Relaxed surfaces of Ti3GeN2 (P63/mmc)

Miller indices refer to the conventional cell with roughly a = 3.0 Å, c = 18.0 Å. A slab's termination, or an adsorbate's site, needn't be the most stable one. Unless it was free, the lattice is the bulk crystal's, which may come from another functional.

A (0001) slab (2 Ge, 4 N and 6 Ti atoms), relaxed in RPBE with the first 6 atoms held:
12
Lattice="3.0295 0 0 -1.5148 2.6236 0 0 0 30.7053" pbc="T T F"
Ti 0 1.749 6.159
N 1.515 0.875 7.24
Ti 0 0 8.509
N 0 1.749 9.758
Ti 1.515 0.875 10.931
Ge 0 0 13.046
Ti 1.515 0.875 15.155
N 0 1.749 16.32
Ti 0 0 17.568
N 1.515 0.875 18.822
Ti 0 1.749 19.951
Ge 0 0 22.258

A (0001) slab with H added as an adsorbate (8 Ge, 1 H, 16 N and 24 Ti atoms), relaxed in RPBE with the first 24 atoms held:
49
Lattice="6.059 0 0 -3.0295 5.2473 0 0 0 30.7053" pbc="T T F"
Ge 0 0 5.938
Ge 3.03 0 5.938
Ge -1.515 2.624 5.938
Ge 1.515 2.624 5.938
Ti 0 1.749 8.243
Ti 3.03 1.749 8.243
Ti -1.515 4.373 8.243
Ti 1.515 4.373 8.243
N 1.515 0.875 9.374
N 4.544 0.875 9.374
N 0 3.498 9.374
N 3.03 3.498 9.374
Ti 0 0 10.63
Ti 3.03 0 10.63
Ti -1.515 2.624 10.63
Ti 1.515 2.624 10.63
N 0 1.749 11.872
N 3.03 1.749 11.872
N -1.515 4.373 11.872
N 1.515 4.373 11.872
Ti 1.515 0.875 13.046
Ti 4.544 0.875 13.046
Ti 0 3.498 13.046
Ti 3.03 3.498 13.046
Ge 0 0 15.154
Ge 3.03 0.002 15.151
Ge 1.517 2.622 15.151
Ge 4.542 2.622 15.151
Ti 1.517 0.876 17.249
Ti 4.542 0.876 17.249
Ti 0 3.498 17.242
Ti 3.03 3.496 17.249
N 0 1.75 18.401
N 3.03 1.749 18.404
N -1.514 4.372 18.401
N 1.514 4.372 18.401
Ti 0 0 19.643
Ti -1.504 2.63 19.663
Ti 1.504 2.63 19.663
Ti 0 5.235 19.663
N 1.519 0.877 20.92
N 4.54 0.877 20.92
N 0 3.498 20.913
N 3.03 3.493 20.92
Ti 0 1.733 22.008
Ti 3.03 1.749 22.01
Ti -1.529 4.381 22.008
Ti 1.529 4.381 22.008
H 0 0 23.021

A (0001) slab with H added as an adsorbate (8 Ge, 1 H, 16 N and 24 Ti atoms), relaxed in RPBE with the first 24 atoms held:
49
Lattice="6.059 0 0 -3.0295 5.2473 0 0 0 30.7053" pbc="T T F"
Ge 0 0 5.938
Ge 3.03 0 5.938
Ge -1.515 2.624 5.938
Ge 1.515 2.624 5.938
Ti 0 1.749 8.243
Ti 3.03 1.749 8.243
Ti -1.515 4.373 8.243
Ti 1.515 4.373 8.243
N 1.515 0.875 9.374
N 4.544 0.875 9.374
N 0 3.498 9.374
N 3.03 3.498 9.374
Ti 0 0 10.63
Ti 3.03 0 10.63
Ti -1.515 2.624 10.63
Ti 1.515 2.624 10.63
N 0 1.749 11.872
N 3.03 1.749 11.872
N -1.515 4.373 11.872
N 1.515 4.373 11.872
Ti 1.515 0.875 13.046
Ti 4.544 0.875 13.046
Ti 0 3.498 13.046
Ti 3.03 3.498 13.046
Ge 0.001 0 15.154
Ge 3.029 0 15.154
Ge -1.515 2.624 15.152
Ge 1.515 2.623 15.154
Ti 1.515 0.875 17.253
Ti 4.544 0.874 17.251
Ti 0.001 3.499 17.251
Ti 3.029 3.499 17.251
N -0.001 1.75 18.409
N 3.03 1.75 18.409
N -1.515 4.372 18.409
N 1.515 4.373 18.401
Ti -1.515 2.624 19.669
Ti 1.515 2.638 19.66
Ti 0.013 5.24 19.66
Ti 3.017 5.24 19.66
N 1.515 0.875 20.847
N 4.544 0.874 20.95
N 0.001 3.498 20.95
N 3.029 3.498 20.95
Ti 0.039 1.726 22.033
Ti 2.99 1.726 22.033
Ti -1.515 4.418 22.033
Ti 1.515 4.373 22.005
H 1.515 0.875 23.189
